Relaxed point defects in Al2Te3 (P21/c)

Each is one defect in a periodic cell, named by the atoms that it adds and removes. Nearby atoms may have rearranged, and its site needn't be the most stable one. Unless it was free, the lattice is the bulk crystal's, which may come from another functional.

S in place of one Al atom (Al31STe48, charge +1), loosely relaxed in r2SCAN+rVV10:
80
Lattice="14.4102 0 0.0385 7.2051 -12.8949 0.0192 7.2248 0 -14.2924" pbc="T T T"
Te 18.763 -9.683 -13.148
Te 25.902 -9.538 -12.839
Te 15.101 -7.792 -12.821
Te 22.296 -7.712 -12.832
Te 18.578 -5.439 -12.468
Te 22.326 -12.079 -12.445
Te 11.341 -5.405 -12.38
Te 14.724 -3.27 -12.443
Te 19.221 -0.714 -12.393
Te 22.231 -3.388 -12.332
Te 11.387 -0.674 -12.306
Te 14.745 -12.203 -12.232
Al 24.821 -11.604 -11.68
S 17.569 -11.396 -11.686
Al 21.082 -9.795 -11.707
Al 17.529 -7.746 -11.673
Al 13.916 -5.644 -11.735
Al 21.125 -5.622 -11.686
Al 13.786 -9.742 -11.528
Al 10.205 -7.646 -11.533
Al 14.915 -3.25 -9.891
Al 22.126 -12.094 -9.759
Al 18.514 -5.393 -9.788
Al 7.808 -3.303 -9.81
Al 18.709 -1.183 -9.816
Al 11.339 -5.37 -9.703
Al 11.342 -1.148 -9.72
Al 14.95 -12.079 -9.504
Te 20.944 -9.899 -9.168
Te 17.487 -7.655 -9.118
Te 13.922 -5.572 -9.052
Te 24.698 -11.84 -9.031
Te 13.81 -9.825 -8.985
Te 10.184 -7.561 -8.989
Te 21.057 -5.579 -9.015
Te 17.36 -3.221 -8.791
Te 17.371 -12.033 -8.584
Te 10.198 -3.263 -8.606
Te 13.768 -1.263 -8.584
Te 6.545 -1.334 -8.509
Te 11.437 -9.706 -5.654
Te 18.657 -9.695 -5.662
Te 15.052 -11.628 -5.561
Te 22.284 -11.635 -5.622
Te 7.74 -7.354 -5.295
Te 11.431 -5.366 -5.289
Te 18.605 -5.365 -5.296
Te 14.941 -7.367 -5.245
Te 7.803 -3.065 -5.199
Te 15.013 -3.06 -5.224
Te 4.125 -1.064 -5.201
Te 11.327 -1.066 -5.189
Al 10.298 -7.569 -4.595
Al 17.511 -7.581 -4.573
Al 6.691 -0.854 -4.502
Al 13.901 -0.846 -4.533
Al 10.217 -11.68 -4.359
Al 17.447 -11.67 -4.351
Al 13.79 -9.618 -4.396
Al 21.026 -9.625 -4.424
Al 11.382 -5.205 -2.739
Al 18.582 -5.216 -2.743
Al 7.796 -3.177 -2.653
Al 15.015 -3.171 -2.675
Al 7.692 -7.295 -2.619
Al 14.919 -7.276 -2.571
Al 4.101 -1.139 -2.526
Al 11.319 -1.134 -2.518
Te 6.621 -9.522 -1.915
Te 10.253 -7.477 -1.919
Te 17.482 -7.495 -1.897
Te 13.892 -0.903 -1.851
Te 10.158 -11.842 -1.806
Te 17.418 -11.815 -1.795
Te 13.833 -9.501 -1.843
Te 6.663 -0.91 -1.823
Te 6.525 -5.205 -1.496
Te 13.747 -5.173 -1.472
Te 2.961 -3.26 -1.442
Te 10.166 -3.241 -1.408

S in place of one Al atom (Al31STe48, charge -1), relaxed in r2SCAN+rVV10:
80
Lattice="14.4102 0 0.0385 7.2051 -12.8949 0.0192 7.2248 0 -14.2924" pbc="T T T"
Te 25.884 -9.73 -12.8
Te 15.195 -7.717 -12.784
Te 18.617 -9.76 -12.663
Te 22.293 -7.661 -12.726
Te 11.422 -5.769 -12.482
Te 12.156 -2.583 -12.518
Te 15.039 -11.965 -12.39
Te 22.172 -11.892 -12.379
Te 14.958 -3.253 -12.381
Te 22.282 -3.301 -12.387
Te 18.468 -1.231 -12.425
Te 18.573 -5.38 -12.302
S 11.608 -0.327 -11.993
Al 24.738 -11.827 -11.729
Al 13.961 -5.727 -11.681
Al 13.891 -9.81 -11.623
Al 21.178 -5.513 -11.647
Al 20.913 -9.645 -11.546
Al 17.571 -7.768 -11.472
Al 24.595 -7.903 -11.41
Al 7.79 -3.108 -9.869
Al 18.637 -1.191 -9.87
Al 15.144 -11.866 -9.806
Al 11.26 -5.272 -9.833
Al 11.352 -0.84 -9.827
Al 22.183 -11.919 -9.709
Al 14.979 -3.154 -9.718
Al 18.524 -5.283 -9.642
Te 13.845 -9.731 -9.071
Te 24.758 -11.795 -9.046
Te 21.143 -9.703 -8.982
Te 13.832 -5.445 -9.048
Te 21.105 -5.393 -8.973
Te 17.419 -7.464 -8.914
Te 10.189 -7.445 -8.939
Te 10.232 -3.075 -8.793
Te 6.581 -1.094 -8.703
Te 17.441 -11.807 -8.609
Te 17.373 -3.148 -8.565
Te 13.757 -1.117 -8.622
Te 11.411 -9.651 -5.668
Te 15.001 -11.558 -5.609
Te 22.248 -11.581 -5.582
Te 18.63 -9.638 -5.636
Te 7.71 -7.313 -5.262
Te 11.369 -5.329 -5.305
Te 18.593 -5.328 -5.265
Te 7.752 -2.985 -5.266
Te 14.913 -7.314 -5.244
Te 14.935 -3.005 -5.212
Te 4.086 -0.991 -5.222
Te 11.298 -1.012 -5.202
Al 10.27 -7.54 -4.571
Al 17.475 -7.536 -4.55
Al 6.652 -0.773 -4.538
Al 13.856 -0.782 -4.491
Al 17.382 -11.628 -4.38
Al 13.767 -9.574 -4.38
Al 20.983 -9.575 -4.379
Al 10.194 -11.61 -4.343
Al 11.342 -5.193 -2.753
Al 18.54 -5.175 -2.718
Al 7.75 -3.117 -2.721
Al 14.925 -3.12 -2.666
Al 7.679 -7.251 -2.583
Al 14.864 -7.244 -2.568
Al 4.053 -1.061 -2.548
Al 11.279 -1.082 -2.533
Te 6.576 -9.459 -1.869
Te 10.237 -7.46 -1.892
Te 17.428 -7.446 -1.873
Te 6.622 -0.86 -1.854
Te 10.17 -11.753 -1.792
Te 17.345 -11.781 -1.82
Te 13.748 -9.437 -1.833
Te 13.834 -0.846 -1.808
Te 6.505 -5.128 -1.503
Te 13.691 -5.139 -1.462
Te 2.893 -3.194 -1.489
Te 10.113 -3.215 -1.47

S in place of one Al atom (Al31STe48, charge -3), loosely relaxed in r2SCAN+rVV10:
80
Lattice="14.4102 0 0.0385 7.2051 -12.8949 0.0192 7.2248 0 -14.2924" pbc="T T T"
Al 24.714 -11.991 -13.282
Te 18.686 -9.676 -12.774
Te 25.946 -9.615 -12.766
Te 15.108 -7.753 -12.742
Te 22.334 -7.737 -12.741
Te 18.747 -1.213 -12.506
Te 22.182 -12.075 -12.387
Te 15.019 -3.449 -12.372
Te 11.406 -1.109 -12.382
Te 14.979 -12.018 -12.34
Te 11.372 -5.456 -12.29
Te 18.627 -5.442 -12.346
Te 22.289 -3.445 -12.298
Al 17.539 -11.779 -11.644
Al 21.091 -9.79 -11.584
Al 13.941 -5.655 -11.624
Al 21.173 -5.649 -11.594
Al 13.842 -9.762 -11.505
Al 10.258 -7.754 -11.458
Al 17.475 -7.688 -11.487
Al 18.608 -1.057 -9.948
Al 7.838 -3.26 -9.79
Al 15.055 -3.256 -9.828
Al 11.484 -1.204 -9.823
Al 22.41 -12.017 -9.725
Al 18.545 -5.297 -9.671
Al 14.992 -12.057 -9.64
Al 11.334 -5.322 -9.623
Te 17.556 -11.838 -8.972
Te 21.076 -9.899 -9.046
Te 13.953 -9.811 -8.957
Te 13.908 -5.519 -8.951
Te 24.83 -11.835 -8.893
Te 10.228 -7.535 -8.911
Te 17.45 -7.506 -8.945
Te 21.101 -5.529 -8.924
Te 17.451 -3.137 -8.657
Te 13.883 -1.22 -8.667
Te 6.552 -1.258 -8.631
Te 10.216 -3.183 -8.542
S 19.358 -12.854 -5.698
Te 18.606 -9.539 -5.66
Te 22.433 -11.474 -5.593
Te 11.492 -9.608 -5.637
Te 15.212 -11.602 -5.392
Te 14.96 -7.305 -5.264
Te 14.939 -3.027 -5.264
Te 7.741 -7.279 -5.238
Te 11.408 -5.359 -5.218
Te 18.54 -5.152 -5.197
Te 4.136 -0.961 -5.141
Te 7.534 -3.136 -5.034
Te 10.487 -1.601 -5.026
Al 13.937 -0.723 -4.705
Al 17.565 -7.481 -4.618
Al 20.898 -9.573 -4.491
Al 10.282 -7.562 -4.529
Al 13.884 -9.633 -4.43
Al 6.718 -0.706 -4.441
Al 10.289 -11.551 -4.326
Al 11.286 -5.179 -2.681
Al 18.461 -5.124 -2.662
Al 14.864 -3.081 -2.72
Al 7.606 -7.274 -2.586
Al 14.854 -7.211 -2.62
Al 7.649 -3.184 -2.486
Al 4.053 -1.067 -2.491
Al 10.991 -1.095 -2.521
Te 13.643 -0.832 -2.036
Te 6.537 -9.501 -1.946
Te 13.684 -9.356 -1.866
Te 17.394 -7.412 -1.893
Te 10.16 -11.748 -1.768
Te 10.164 -7.453 -1.849
Te 6.586 -0.891 -1.716
Te 17.266 -11.773 -1.564
Te 13.685 -5.113 -1.472
Te 6.39 -5.225 -1.376
Te 2.805 -3.144 -1.428
Te 10.04 -3.281 -1.31

S in place of one Al atom (Al31STe48, charge -2, atomic moments summing to 0.6 μB), loosely relaxed in r2SCAN+rVV10:
80
Lattice="14.4102 0 0.0385 7.2051 -12.8949 0.0192 7.2248 0 -14.2924" pbc="T T T"
Al 24.708 -11.984 -13.264
Te 18.681 -9.672 -12.778
Te 25.946 -9.618 -12.766
Te 15.113 -7.752 -12.74
Te 22.333 -7.738 -12.738
Te 18.744 -1.21 -12.511
Te 22.174 -12.077 -12.391
Te 14.97 -12.023 -12.35
Te 15.009 -3.445 -12.368
Te 11.407 -1.11 -12.404
Te 11.371 -5.462 -12.291
Te 18.622 -5.444 -12.335
Te 22.287 -3.446 -12.306
Al 17.534 -11.783 -11.667
Al 21.083 -9.788 -11.59
Al 13.939 -5.656 -11.623
Al 21.172 -5.648 -11.594
Al 13.847 -9.765 -11.511
Al 10.255 -7.757 -11.454
Al 17.475 -7.692 -11.475
Al 18.606 -1.059 -9.951
Al 7.836 -3.26 -9.799
Al 15.053 -3.261 -9.823
Al 11.484 -1.204 -9.847
Al 14.986 -12.06 -9.654
Al 22.407 -12.011 -9.73
Al 18.549 -5.292 -9.66
Al 11.338 -5.327 -9.626
Te 21.075 -9.891 -9.051
Te 17.554 -11.839 -8.996
Te 13.953 -9.813 -8.962
Te 24.829 -11.83 -8.904
Te 10.232 -7.538 -8.907
Te 17.446 -7.498 -8.93
Te 13.908 -5.521 -8.948
Te 21.105 -5.529 -8.923
Te 17.447 -3.131 -8.653
Te 13.875 -1.214 -8.675
Te 10.219 -3.178 -8.561
Te 6.552 -1.259 -8.637
S 19.339 -12.803 -5.671
Te 18.628 -9.572 -5.688
Te 22.445 -11.461 -5.616
Te 11.539 -9.607 -5.626
Te 15.212 -11.667 -5.451
Te 7.75 -7.283 -5.255
Te 14.963 -7.334 -5.253
Te 14.917 -2.984 -5.269
Te 11.388 -5.29 -5.216
Te 18.537 -5.216 -5.213
Te 4.111 -0.96 -5.152
Te 7.549 -3.12 -5.037
Te 10.422 -1.469 -5.031
Al 13.954 -0.673 -4.669
Al 17.549 -7.528 -4.578
Al 20.936 -9.573 -4.481
Al 10.298 -7.536 -4.545
Al 13.928 -9.653 -4.398
Al 6.671 -0.728 -4.428
Al 10.294 -11.539 -4.319
Al 11.298 -5.182 -2.666
Al 18.469 -5.147 -2.67
Al 14.869 -3.085 -2.723
Al 7.619 -7.271 -2.594
Al 14.86 -7.226 -2.599
Al 7.646 -3.175 -2.479
Al 4.034 -1.07 -2.494
Al 11.013 -1.102 -2.45
Te 13.654 -0.821 -2.016
Te 6.536 -9.495 -1.945
Te 10.182 -7.463 -1.865
Te 17.403 -7.435 -1.875
Te 10.132 -11.758 -1.767
Te 13.715 -9.392 -1.848
Te 6.572 -0.876 -1.72
Te 17.25 -11.784 -1.568
Te 13.694 -5.117 -1.468
Te 6.398 -5.227 -1.386
Te 2.808 -3.165 -1.444
Te 10.038 -3.29 -1.296

S in place of one Al atom (Al31STe48, atomic moments summing to 0.6 μB), relaxed in r2SCAN+rVV10:
80
Lattice="14.4102 0 0.0385 7.2051 -12.8949 0.0192 7.2248 0 -14.2924" pbc="T T T"
Te 18.856 -9.486 -12.891
Te 25.885 -9.562 -12.774
Te 15.151 -7.778 -12.736
Te 22.336 -7.646 -12.73
S 17.232 -11.852 -12.642
Te 22.205 -11.973 -12.354
Te 14.935 -3.345 -12.383
Te 11.243 -1.015 -12.44
Te 18.883 -0.871 -12.36
Te 14.68 -12.276 -12.272
Te 11.419 -5.355 -12.325
Te 18.57 -5.386 -12.306
Te 22.225 -3.359 -12.286
Al 24.741 -11.64 -11.642
Al 13.979 -5.64 -11.641
Al 21.125 -5.579 -11.593
Al 13.823 -9.776 -11.547
Al 21.092 -9.669 -11.515
Al 17.535 -7.719 -11.464
Al 10.264 -7.599 -11.48
Al 7.817 -3.246 -9.764
Al 14.976 -3.213 -9.83
Al 18.677 -1.154 -9.774
Al 11.29 -1.041 -9.809
Al 22.135 -12.012 -9.665
Al 15.04 -12.031 -9.578
Al 11.358 -5.265 -9.646
Al 18.517 -5.293 -9.634
Te 24.709 -11.792 -8.98
Te 13.803 -9.833 -9.007
Te 21.107 -9.768 -8.97
Te 13.923 -5.502 -8.965
Te 10.226 -7.466 -8.935
Te 17.448 -7.518 -8.916
Te 21.076 -5.509 -8.919
Te 17.486 -11.801 -8.832
Te 10.206 -3.152 -8.574
Te 17.362 -3.137 -8.61
Te 13.716 -1.214 -8.642
Te 6.577 -1.246 -8.524
Te 11.473 -9.721 -5.688
Te 15.068 -11.666 -5.578
Te 22.276 -11.674 -5.618
Te 18.662 -9.733 -5.633
Te 7.747 -7.4 -5.282
Te 11.424 -5.404 -5.29
Te 18.624 -5.404 -5.276
Te 14.954 -7.398 -5.244
Te 7.805 -3.101 -5.198
Te 14.987 -3.098 -5.217
Te 4.141 -1.112 -5.229
Te 11.332 -1.091 -5.176
Al 10.309 -7.616 -4.591
Al 17.518 -7.615 -4.553
Al 6.699 -0.883 -4.51
Al 13.902 -0.876 -4.514
Al 10.249 -11.71 -4.424
Al 13.818 -9.66 -4.394
Al 21.032 -9.667 -4.397
Al 17.44 -11.705 -4.334
Al 11.38 -5.249 -2.739
Al 18.591 -5.244 -2.726
Al 7.796 -3.207 -2.651
Al 14.997 -3.21 -2.668
Al 7.708 -7.327 -2.606
Al 14.913 -7.314 -2.569
Al 11.321 -1.167 -2.508
Al 4.093 -1.138 -2.55
Te 10.21 -11.801 -1.881
Te 6.625 -9.546 -1.887
Te 10.269 -7.526 -1.915
Te 17.475 -7.513 -1.878
Te 17.413 -11.855 -1.777
Te 13.837 -9.535 -1.847
Te 6.657 -0.942 -1.828
Te 13.893 -0.936 -1.831
Te 6.538 -5.235 -1.479
Te 13.738 -5.214 -1.458
Te 2.956 -3.274 -1.465
Te 10.17 -3.285 -1.409

S in place of one Al atom (Al31STe48, charge +3), loosely relaxed in r2SCAN+rVV10:
80
Lattice="14.4102 0 0.0385 7.2051 -12.8949 0.0192 7.2248 0 -14.2924" pbc="T T T"
Te 18.736 -9.617 -12.963
Te 25.822 -9.457 -12.84
Te 15.077 -7.685 -12.836
Te 22.259 -7.658 -12.761
Te 12.206 -1.718 -12.471
Te 14.459 -12.186 -12.447
Te 22.3 -12.014 -12.385
Te 18.549 -5.375 -12.388
Te 19.126 -0.693 -12.414
Te 11.239 -5.391 -12.287
Te 22.239 -3.32 -12.298
Te 14.643 -3.146 -12.313
S 17.428 -11.551 -12.072
Al 24.787 -11.519 -11.65
Al 13.722 -9.655 -11.599
Al 21.102 -9.733 -11.592
Al 17.454 -7.654 -11.561
Al 13.773 -5.678 -11.649
Al 21.119 -5.551 -11.624
Al 10.157 -7.642 -11.419
Al 11.583 -1.43 -9.956
Al 14.853 -12.06 -9.778
Al 7.832 -3.26 -9.779
Al 18.744 -1.09 -9.776
Al 22.181 -12.024 -9.691
Al 18.549 -5.35 -9.703
Te 17.568 -11.916 -9.636
Al 11.284 -5.323 -9.595
Al 14.949 -3.206 -9.647
Te 13.946 -9.789 -9.056
Te 20.979 -9.847 -9.056
Te 24.756 -11.747 -8.995
Te 17.427 -7.56 -9.01
Te 13.901 -5.536 -8.982
Te 10.205 -7.539 -8.873
Te 21.09 -5.526 -8.947
Te 17.43 -3.141 -8.722
Te 10.203 -3.16 -8.511
Te 6.628 -1.225 -8.516
Te 13.78 -1.177 -8.483
Te 18.628 -9.733 -5.654
Te 15.082 -11.627 -5.563
Te 22.277 -11.627 -5.572
Te 11.444 -9.715 -5.596
Te 7.723 -7.349 -5.257
Te 11.408 -5.359 -5.254
Te 18.588 -5.394 -5.297
Te 14.904 -7.378 -5.19
Te 7.76 -3.081 -5.213
Te 15 -3.06 -5.215
Te 4.108 -1.057 -5.177
Te 11.304 -1.063 -5.144
Al 10.282 -7.57 -4.567
Al 17.482 -7.603 -4.567
Al 6.683 -0.851 -4.522
Al 13.886 -0.849 -4.51
Al 20.997 -9.616 -4.4
Al 10.208 -11.679 -4.308
Al 17.437 -11.669 -4.285
Al 13.792 -9.644 -4.341
Al 11.358 -5.211 -2.703
Al 18.559 -5.23 -2.746
Al 7.766 -3.174 -2.664
Al 14.987 -3.191 -2.666
Al 7.676 -7.288 -2.583
Al 14.895 -7.28 -2.517
Al 4.09 -1.153 -2.501
Al 11.292 -1.132 -2.469
Te 6.59 -9.515 -1.885
Te 10.238 -7.487 -1.886
Te 17.467 -7.505 -1.887
Te 13.836 -9.529 -1.773
Te 6.663 -0.891 -1.841
Te 13.87 -0.922 -1.836
Te 10.143 -11.861 -1.749
Te 17.416 -11.805 -1.728
Te 6.495 -5.185 -1.476
Te 13.719 -5.173 -1.432
Te 2.932 -3.283 -1.449
Te 10.121 -3.245 -1.388

S in place of one Al atom (Al31STe48, charge +2, atomic moments summing to 0.6 μB), loosely relaxed in r2SCAN+rVV10:
80
Lattice="14.4102 0 0.0385 7.2051 -12.8949 0.0192 7.2248 0 -14.2924" pbc="T T T"
Te 18.776 -9.547 -12.982
Te 25.853 -9.521 -12.831
Te 15.101 -7.672 -12.816
Te 22.283 -7.653 -12.761
Te 14.622 -12.165 -12.437
Te 22.259 -11.98 -12.383
Te 18.557 -5.316 -12.364
Te 12.153 -1.712 -12.419
Te 18.991 -0.81 -12.427
Te 11.256 -5.417 -12.298
Te 22.267 -3.324 -12.293
Te 14.613 -3.113 -12.291
S 17.263 -11.358 -11.848
Al 24.786 -11.604 -11.677
Al 13.788 -9.708 -11.616
Al 21.074 -9.7 -11.586
Al 17.507 -7.644 -11.584
Al 13.788 -5.672 -11.648
Al 21.131 -5.548 -11.63
Al 10.19 -7.683 -11.445
Al 11.54 -1.408 -9.897
Al 14.86 -12.093 -9.769
Al 7.819 -3.265 -9.773
Al 18.688 -1.138 -9.837
Al 22.168 -12.005 -9.697
Al 18.537 -5.346 -9.687
Al 11.27 -5.343 -9.607
Al 14.934 -3.208 -9.625
Te 17.531 -11.967 -9.396
Te 13.937 -9.815 -9.065
Te 24.743 -11.781 -9.011
Te 20.985 -9.826 -9.043
Te 17.43 -7.568 -9.027
Te 13.883 -5.543 -8.979
Te 21.085 -5.537 -8.95
Te 10.201 -7.564 -8.897
Te 17.402 -3.161 -8.682
Te 10.187 -3.201 -8.498
Te 6.568 -1.254 -8.541
Te 13.776 -1.168 -8.478
Te 18.636 -9.725 -5.655
Te 15.09 -11.638 -5.6
Te 22.282 -11.625 -5.577
Te 11.448 -9.712 -5.635
Te 7.731 -7.352 -5.263
Te 11.416 -5.365 -5.265
Te 18.605 -5.378 -5.293
Te 14.929 -7.367 -5.235
Te 7.772 -3.073 -5.215
Te 15.001 -3.061 -5.208
Te 4.115 -1.052 -5.189
Te 11.317 -1.06 -5.15
Al 10.294 -7.578 -4.576
Al 17.498 -7.59 -4.574
Al 6.688 -0.845 -4.528
Al 13.897 -0.844 -4.506
Al 13.811 -9.637 -4.397
Al 21.004 -9.617 -4.4
Al 10.22 -11.67 -4.323
Al 17.435 -11.668 -4.301
Al 11.363 -5.215 -2.715
Al 18.567 -5.218 -2.742
Al 7.769 -3.169 -2.668
Al 14.985 -3.186 -2.659
Al 7.683 -7.287 -2.587
Al 14.898 -7.282 -2.559
Al 4.089 -1.129 -2.512
Al 11.299 -1.128 -2.473
Te 6.592 -9.509 -1.888
Te 10.246 -7.49 -1.898
Te 17.464 -7.49 -1.896
Te 10.17 -11.825 -1.767
Te 13.834 -9.522 -1.838
Te 6.663 -0.887 -1.847
Te 13.876 -0.912 -1.832
Te 17.406 -11.808 -1.746
Te 6.505 -5.181 -1.476
Te 2.938 -3.264 -1.454
Te 13.725 -5.185 -1.446
Te 10.127 -3.248 -1.403
